Relaxed structures: P21/m Ta2Se3(10-1) on Im-3m V(110)

3 cells of Ta2Se3(10-1) on 16 of V(110), with [111] along [1-1-1]; the film is strained by +0.7% and −1.8% in the plane and +0.7% along its normal. The learned potential PET-MAD placed the film on the substrate, for up to three pairs of terminations. DFT then relaxed up to 6 Å on each side of the interface, with the rest of the substrate held and the rest of the film rigid, and the same atoms of each slab alone.

The interface (36 Se, 24 Ta and 96 V atoms), relaxed in r2SCAN+rVV10:
156
Lattice="10.3192 0 0 -3.4397 9.729 0 0 0 35.84" pbc="T T F"
V 0.862 1.204 7.019
V 3.442 1.204 7.019
V 6.022 1.204 7.019
V 8.602 1.204 7.019
V 0.002 3.636 7.019
V 2.582 3.636 7.019
V 5.162 3.636 7.019
V 7.742 3.636 7.019
V -0.857 6.069 7.019
V 1.722 6.069 7.019
V 4.302 6.069 7.019
V 6.882 6.069 7.019
V -1.717 8.501 7.019
V 0.862 8.501 7.019
V 3.442 8.501 7.019
V 6.022 8.501 7.019
V 1.72 2.423 8.984
V 4.3 2.423 8.984
V 6.88 2.423 8.984
V 9.46 2.423 8.984
V 0.861 4.855 8.984
V 3.44 4.855 8.984
V 6.02 4.855 8.984
V 8.6 4.855 8.984
V 0.001 7.288 8.984
V 2.58 7.288 8.984
V 5.16 7.288 8.984
V 7.74 7.288 8.984
V -0.859 9.72 8.984
V 1.72 9.72 8.984
V 4.3 9.72 8.984
V 6.88 9.72 8.984
V 0.859 1.214 11.118
V 3.439 1.214 11.118
V 6.019 1.214 11.118
V 8.598 1.214 11.118
V -0.001 3.647 11.118
V 2.579 3.647 11.118
V 5.159 3.647 11.118
V 7.739 3.647 11.118
V -0.861 6.079 11.118
V 1.719 6.079 11.118
V 4.299 6.079 11.118
V 6.879 6.079 11.118
V -1.721 8.511 11.118
V 0.859 8.511 11.118
V 3.439 8.511 11.118
V 6.019 8.511 11.118
V -0.004 0.017 13.231
V 2.577 0.027 13.239
V 7.741 0.002 13.233
V 5.153 0.06 13.222
V 9.449 2.425 13.217
V 4.296 2.457 13.246
V 0.871 4.867 13.205
V 3.47 4.859 13.23
V 6.007 4.868 13.248
V 8.573 4.85 13.221
V -0.012 7.326 13.201
V 2.604 7.316 13.17
V 5.177 7.298 13.222
V 7.724 7.307 13.204
V 1.734 2.435 13.261
V 6.858 2.44 13.261
V 1.682 6.066 15.202
V 0.88 1.245 15.3
V -0.001 3.644 15.293
V 2.589 3.674 15.331
V 7.74 3.675 15.321
V -0.857 6.097 15.257
V 4.346 6.093 15.315
V 6.931 6.077 15.344
V -1.691 8.544 15.296
V 0.833 8.538 15.278
V 6.062 8.52 15.309
V 3.46 8.565 15.285
V 5.998 1.246 15.363
V 3.435 1.269 15.389
V 8.601 1.25 15.354
V 5.176 3.664 15.418
V 2.589 7.314 17.038
V 0.092 0.036 17.298
V 6.894 2.429 17.319
V -1.571 4.87 17.31
V 3.4 4.904 17.28
V 5.259 7.357 17.33
V 1.684 9.692 17.291
V -0.848 2.404 17.412
V 1.66 2.52 17.368
V 0.827 4.879 17.429
V -0.007 7.307 17.368
V -2.426 7.371 17.366
V 2.572 0.051 17.501
V 6.107 4.93 17.514
V 4.323 9.703 17.455
V 4.245 2.499 17.602
Se 5.767 1.236 19.279
Se 3.446 7.666 19.302
Se 9.242 0.617 19.448
Se 7.895 3.802 19.365
Se 4.485 4.375 19.435
Se 6.697 6.947 19.465
Se 2.419 1.773 19.612
Se 0.27 8.399 19.607
Se 1.4 5.227 19.765
Ta -1.04 6.136 19.883
Ta -2.168 9.134 19.941
Ta 0.116 3.037 19.962
Ta 7.409 1.795 21.134
Ta 4.625 2.533 21.249
Ta 6.216 4.986 21.171
Ta 5.105 8.245 21.152
Ta 2.343 9.131 21.191
Ta 3.463 5.911 21.27
Ta -0.656 8.043 22.045
Ta 1.64 1.556 22.069
Ta 0.502 4.797 22.121
Se -0.669 2.566 22.437
Se -1.818 5.803 22.404
Se -2.957 9.056 22.441
Se 7.533 0.01 22.928
Se 3.971 0.549 22.954
Se 6.378 3.199 22.953
Se 2.832 3.794 22.984
Se 5.244 6.495 22.965
Se 1.701 7.075 22.951
Se 1.444 1.494 25.329
Se 0.297 4.737 25.329
Se -0.849 7.98 25.329
Se 8.322 2.102 25.446
Se 7.175 5.345 25.446
Se 6.029 8.588 25.446
Se 5.068 2.774 25.637
Se 3.922 6.017 25.637
Se 2.775 9.26 25.637
Ta 3.857 0.521 25.983
Ta 2.71 3.764 25.983
Ta 1.563 7.007 25.983
Ta -0.218 2.728 27.126
Ta -1.365 5.971 27.126
Ta -2.512 9.214 27.126
Ta 8.365 0.293 27.226
Ta 7.219 3.536 27.226
Ta 6.072 6.779 27.226
Ta 4.271 2.498 27.998
Ta 3.124 5.741 27.998
Ta 1.977 8.984 27.998
Se 3.138 0.273 28.54
Se 1.992 3.515 28.54
Se 0.845 6.759 28.54
Se 6.557 1.479 28.841
Se 5.411 4.722 28.841
Se 4.264 7.965 28.841
Se -0.191 0.916 28.949
Se -1.337 4.159 28.949
Se -2.484 7.402 28.949

The strained slab of P21/m Ta2Se3(10-1) alone (36 Se and 24 Ta atoms), relaxed in r2SCAN+rVV10:
60
Lattice="10.3192 0 0 -3.4397 9.729 0 0 0 23.04" pbc="T T F"
Se 5.733 1.264 6.642
Se 4.625 4.411 6.644
Se 8.127 3.889 6.717
Se 9.235 0.633 6.768
Se 6.959 7.114 6.787
Se 3.379 7.677 6.854
Se 2.366 1.845 7.127
Se 1.238 5.068 7.102
Se 0.065 8.359 7.119
Ta 0.079 2.854 7.64
Ta -1.044 6.11 7.636
Ta -2.236 9.353 7.651
Ta 7.459 1.883 8.403
Ta 6.356 5.004 8.406
Ta 5.211 8.35 8.447
Ta 3.48 5.678 8.519
Ta 2.205 9.296 8.525
Ta 4.57 2.623 8.565
Ta 1.605 1.581 9.648
Ta 0.496 4.823 9.629
Ta -0.667 8.077 9.643
Se -0.703 2.602 10.047
Se -1.825 5.829 10.032
Se -2.993 9.073 10.058
Se 7.489 0.048 10.19
Se 6.364 3.258 10.248
Se 5.221 6.479 10.169
Se 1.736 7.098 10.303
Se 4.022 0.616 10.362
Se 2.888 3.841 10.355
Se 1.503 1.547 12.722
Se 0.356 4.79 12.722
Se -0.79 8.033 12.722
Se 8.381 2.155 12.839
Se 7.234 5.398 12.839
Se 6.087 8.641 12.839
Se 5.127 2.826 13.03
Se 3.98 6.07 13.03
Se 2.834 9.312 13.03
Ta 3.915 0.574 13.376
Ta 2.769 3.817 13.376
Ta 1.622 7.06 13.376
Ta -0.16 2.781 14.519
Ta -1.306 6.024 14.519
Ta -2.453 9.267 14.519
Ta 8.424 0.346 14.619
Ta 7.277 3.589 14.619
Ta 6.131 6.832 14.619
Ta 4.329 2.551 15.391
Ta 3.183 5.794 15.391
Ta 2.036 9.037 15.391
Se 3.197 0.325 15.933
Se 2.051 3.568 15.933
Se 0.904 6.811 15.933
Se 6.616 1.532 16.234
Se 5.47 4.775 16.234
Se 4.323 8.018 16.234
Se -0.132 0.969 16.342
Se -1.278 4.212 16.342
Se -2.425 7.455 16.342
